Relaxed structures from a DFT study of one Mo atom on free-standing monolayer 1H-WSe2 with two Se vacancies, one in each face and as close as they can be

They can include metastable forms and reference structures, such as a clean host or a free molecule. Learned potentials proposed many of the starting structures, and made any amorphous part.

A slab (MoSe52W27), relaxed in r2SCAN+rVV10:
80
Lattice="14.8463 8.5715 0 -14.8463 8.5715 0 0 0 17" pbc="T T F"
Se -11.471 8.524 6.753
Se 11.469 8.524 6.753
Se -8.202 8.577 6.844
Se 8.2 8.577 6.844
Se -1.612 2.764 6.922
Se 1.61 2.764 6.922
Se -4.95 2.869 6.852
Se 4.948 2.869 6.852
Se -9.887 5.722 6.864
Se -6.572 5.729 6.856
Se -3.27 5.692 6.889
Se -0.001 5.673 6.922
Se 3.268 5.692 6.889
Se 6.569 5.729 6.856
Se 9.884 5.722 6.864
Se -4.902 8.588 6.87
Se -1.63 8.585 6.903
Se 1.627 8.585 6.903
Se 4.9 8.588 6.87
Se -6.581 11.443 6.856
Se 6.579 11.443 6.856
Se -3.258 11.493 6.887
Se -0.001 11.515 6.91
Se 3.256 11.493 6.887
Se -1.589 14.483 6.945
Se 1.586 14.483 6.945
W -6.605 3.818 8.517
W -3.305 3.77 8.544
W 3.303 3.77 8.544
W 6.602 3.818 8.517
W -11.487 6.736 8.543
W -8.223 6.676 8.519
W -4.924 6.672 8.535
W 4.922 6.672 8.535
W 8.22 6.676 8.518
W 11.484 6.736 8.543
W -13.041 9.377 8.535
W 13.038 9.377 8.534
W -9.861 9.523 8.497
W -6.569 9.536 8.52
W 6.566 9.536 8.52
W 9.859 9.523 8.497
W -3.277 9.564 8.548
W 3.275 9.564 8.548
W -4.947 12.402 8.534
W 4.945 12.402 8.534
W -0.001 3.772 8.606
W -1.639 6.658 8.569
W 1.637 6.658 8.569
W -0.001 9.572 8.564
W -1.64 12.494 8.56
W 1.638 12.494 8.56
W -0.001 15.554 8.667
Mo -0.001 0.565 10.113
Se -1.661 2.758 10.246
Se 1.658 2.758 10.246
Se -9.86 5.727 10.201
Se -6.584 5.721 10.189
Se -3.299 5.689 10.212
Se -0.001 5.707 10.247
Se 3.297 5.689 10.212
Se 6.582 5.721 10.189
Se 9.858 5.727 10.201
Se -11.447 8.575 10.242
Se -8.212 8.582 10.179
Se -4.927 8.589 10.196
Se -1.645 8.597 10.219
Se 1.642 8.597 10.219
Se 4.924 8.589 10.196
Se 8.209 8.582 10.179
Se 11.445 8.575 10.242
Se -9.866 11.42 10.182
Se -6.594 11.439 10.188
Se 6.591 11.439 10.188
Se 9.864 11.42 10.182
Se -3.283 11.489 10.208
Se -0.001 11.514 10.214
Se 3.28 11.489 10.208
Se -1.639 14.452 10.238
Se 1.637 14.452 10.238

A slab (MoSe52W27), relaxed in r2SCAN+rVV10:
80
Lattice="14.8463 8.5715 0 -14.8463 8.5715 0 0 0 17" pbc="T T F"
Se -4.932 2.847 6.716
Se -1.596 2.781 6.712
Se 1.594 2.781 6.712
Se 4.93 2.847 6.716
Se -9.91 5.721 6.716
Se -6.597 5.713 6.72
Se -3.288 5.688 6.72
Se -0.001 5.701 6.716
Se 3.285 5.688 6.72
Se 6.595 5.713 6.72
Se 9.908 5.721 6.716
Se -11.641 8.562 6.712
Se -8.278 8.573 6.72
Se -4.95 8.571 6.723
Se -1.651 8.574 6.72
Se 1.648 8.574 6.72
Se 4.948 8.571 6.723
Se 8.276 8.573 6.72
Se 11.639 8.562 6.712
Se -6.602 11.427 6.721
Se -0.001 11.449 6.716
Se 6.599 11.427 6.72
Se -3.284 11.453 6.72
Se 3.282 11.453 6.72
Se -1.613 14.371 6.712
Se 1.61 14.371 6.711
W -1.488 0.858 8.384
W 1.485 0.858 8.384
W -6.59 3.804 8.382
W -3.275 3.771 8.378
W -0.001 3.787 8.382
W 3.273 3.771 8.378
W 6.588 3.804 8.382
W -11.568 6.678 8.382
W -8.259 6.667 8.382
W -4.94 6.657 8.383
W -1.646 6.658 8.382
W 1.644 6.658 8.382
W 4.938 6.657 8.383
W 8.256 6.667 8.382
W 11.565 6.678 8.382
W -9.945 9.521 8.378
W -6.613 9.52 8.384
W -3.297 9.537 8.383
W -0.001 9.534 8.382
W 3.295 9.537 8.383
W 6.61 9.52 8.383
W 9.942 9.521 8.378
W -4.945 12.389 8.382
W -1.631 12.422 8.378
W 1.628 12.422 8.378
W 4.942 12.389 8.381
W -0.001 15.426 8.384
Se -4.933 2.847 10.042
Se -1.597 2.763 10.049
Se 1.594 2.763 10.049
Se 4.93 2.847 10.043
Se -9.908 5.719 10.047
Se -6.598 5.713 10.044
Se -3.287 5.686 10.043
Se -0.001 5.704 10.047
Se 3.285 5.687 10.043
Se 6.596 5.713 10.044
Se 9.905 5.719 10.047
Se -11.658 8.572 10.049
Se -8.28 8.573 10.044
Se -4.95 8.571 10.043
Se -1.651 8.573 10.045
Se 1.648 8.573 10.044
Se 4.948 8.571 10.042
Se 8.277 8.574 10.043
Se 11.655 8.572 10.049
Se -6.601 11.428 10.045
Se -0.001 11.449 10.042
Se 6.599 11.428 10.044
Se -3.283 11.454 10.043
Se 3.281 11.454 10.043
Se -1.596 14.38 10.049
Se 1.594 14.379 10.049
Mo -0.001 -0.001 10.289

A slab (MoSe52W27, net moment 2 μB), relaxed in r2SCAN+rVV10:
80
Lattice="14.8463 8.5715 0 -14.8463 8.5715 0 0 0 17" pbc="T T F"
Se -11.288 8.487 6.674
Se 11.283 8.486 6.675
Se -1.645 2.725 6.841
Se 1.647 2.728 6.841
Se -9.846 5.687 6.84
Se -6.559 5.702 6.83
Se -3.276 5.673 6.834
Se -0.001 5.716 6.789
Se 3.274 5.673 6.834
Se 6.556 5.701 6.83
Se 9.844 5.686 6.841
Se -8.12 8.547 6.817
Se 8.117 8.547 6.818
Se -4.876 8.569 6.831
Se -1.629 8.583 6.842
Se 1.626 8.583 6.842
Se 4.874 8.569 6.831
Se -9.858 11.412 6.839
Se -6.578 11.416 6.826
Se 6.575 11.416 6.826
Se 9.856 11.412 6.839
Se -3.265 11.483 6.833
Se 3.263 11.483 6.833
Se -0.002 11.518 6.851
Se -1.61 14.482 6.871
Se 1.611 14.478 6.867
Mo -0.006 1.112 8.5
W -3.32 3.768 8.499
W 3.319 3.769 8.499
W -0.001 3.892 8.5
W -1.626 6.642 8.499
W 1.624 6.643 8.499
W -11.454 6.724 8.499
W -8.186 6.657 8.499
W -4.904 6.656 8.499
W 4.901 6.657 8.499
W 8.183 6.656 8.499
W 11.45 6.725 8.5
W -12.627 9.39 8.498
W 12.618 9.392 8.501
W -9.75 9.484 8.499
W -6.52 9.513 8.499
W 6.517 9.513 8.499
W 9.745 9.484 8.5
W -3.26 9.561 8.499
W -0.001 9.573 8.499
W 3.258 9.561 8.499
W -8.231 12.37 8.499
W -4.952 12.365 8.499
W 4.949 12.366 8.499
W 8.228 12.371 8.499
W -1.65 12.495 8.499
W 1.648 12.494 8.499
W 0.007 15.535 8.5
Se -0.001 11.518 10.147
Se -1.61 14.481 10.129
Se 1.612 14.478 10.132
Se -1.647 2.727 10.159
Se 1.646 2.727 10.157
Se -9.846 5.687 10.158
Se -6.559 5.702 10.168
Se -3.276 5.673 10.164
Se -0.001 5.716 10.21
Se 3.274 5.673 10.164
Se 6.556 5.701 10.168
Se 9.843 5.686 10.158
Se -8.121 8.547 10.18
Se 8.116 8.547 10.181
Se -4.876 8.569 10.166
Se -1.629 8.583 10.156
Se 1.626 8.583 10.156
Se 4.873 8.569 10.167
Se -9.858 11.412 10.16
Se -6.578 11.415 10.172
Se 6.575 11.416 10.171
Se 9.855 11.412 10.159
Se -3.265 11.483 10.165
Se 3.263 11.483 10.165
Se -11.289 8.487 10.323
Se 11.282 8.486 10.326

A slab (MoSe52W27), relaxed in r2SCAN+rVV10:
80
Lattice="14.8463 8.5715 0 -14.8463 8.5715 0 0 0 17" pbc="T T F"
Se -3.241 5.838 6.736
Se 8.003 8.434 6.722
Se -1.51 2.798 6.826
Se 1.727 2.761 6.828
Se 6.536 5.627 6.824
Se -9.845 5.694 6.846
Se -6.531 5.676 6.84
Se 0.041 5.715 6.83
Se 3.288 5.676 6.827
Se -11.483 8.512 6.765
Se -8.194 8.538 6.829
Se 4.866 8.542 6.837
Se 11.316 8.47 6.763
Se -4.905 8.595 6.843
Se -1.607 8.62 6.836
Se 1.642 8.584 6.828
Se -9.87 11.369 6.834
Se -6.574 11.405 6.826
Se 3.313 11.448 6.826
Se 6.625 11.399 6.837
Se -3.245 11.482 6.837
Se 0.031 11.489 6.844
Se 1.675 14.36 6.819
Se 10.004 11.345 6.916
Se -4.976 14.26 6.86
Se -1.533 14.436 6.86
Mo -0.58 0.803 8.484
W 0.117 3.814 8.498
W 3.342 3.771 8.5
W -3.157 4.127 8.5
W -8.177 6.643 8.5
W 4.912 6.62 8.5
W 8.13 6.61 8.5
W -11.504 6.676 8.5
W -4.879 6.673 8.5
W -1.615 6.7 8.5
W 1.663 6.672 8.5
W 9.503 9.205 8.5
W -13.02 9.417 8.499
W -9.852 9.462 8.5
W -6.568 9.515 8.501
W 3.264 9.542 8.5
W 6.522 9.471 8.5
W -3.253 9.569 8.501
W 0.028 9.569 8.5
W 11.815 10.178 8.499
W -8.241 12.318 8.5
W 8.281 12.345 8.5
W -4.939 12.36 8.501
W 1.694 12.426 8.501
W 4.979 12.354 8.5
W -1.601 12.469 8.501
W -3.288 15.231 8.501
W 0.158 15.403 8.5
Se 10.004 11.345 10.083
Se -4.976 14.261 10.141
Se -1.533 14.437 10.14
Se -1.506 2.79 10.166
Se 1.726 2.762 10.17
Se 6.536 5.627 10.177
Se -9.845 5.694 10.154
Se -6.531 5.676 10.161
Se 0.041 5.714 10.169
Se 3.288 5.676 10.172
Se -11.484 8.512 10.235
Se -8.195 8.537 10.172
Se 4.866 8.542 10.163
Se 11.313 8.472 10.237
Se -4.905 8.595 10.158
Se -1.606 8.619 10.164
Se 1.642 8.583 10.172
Se -9.871 11.369 10.166
Se -6.574 11.405 10.175
Se 3.313 11.448 10.175
Se 6.625 11.399 10.163
Se -3.245 11.482 10.164
Se 0.031 11.489 10.157
Se 1.675 14.36 10.182
Se -3.24 5.837 10.264
Se 8.002 8.434 10.278
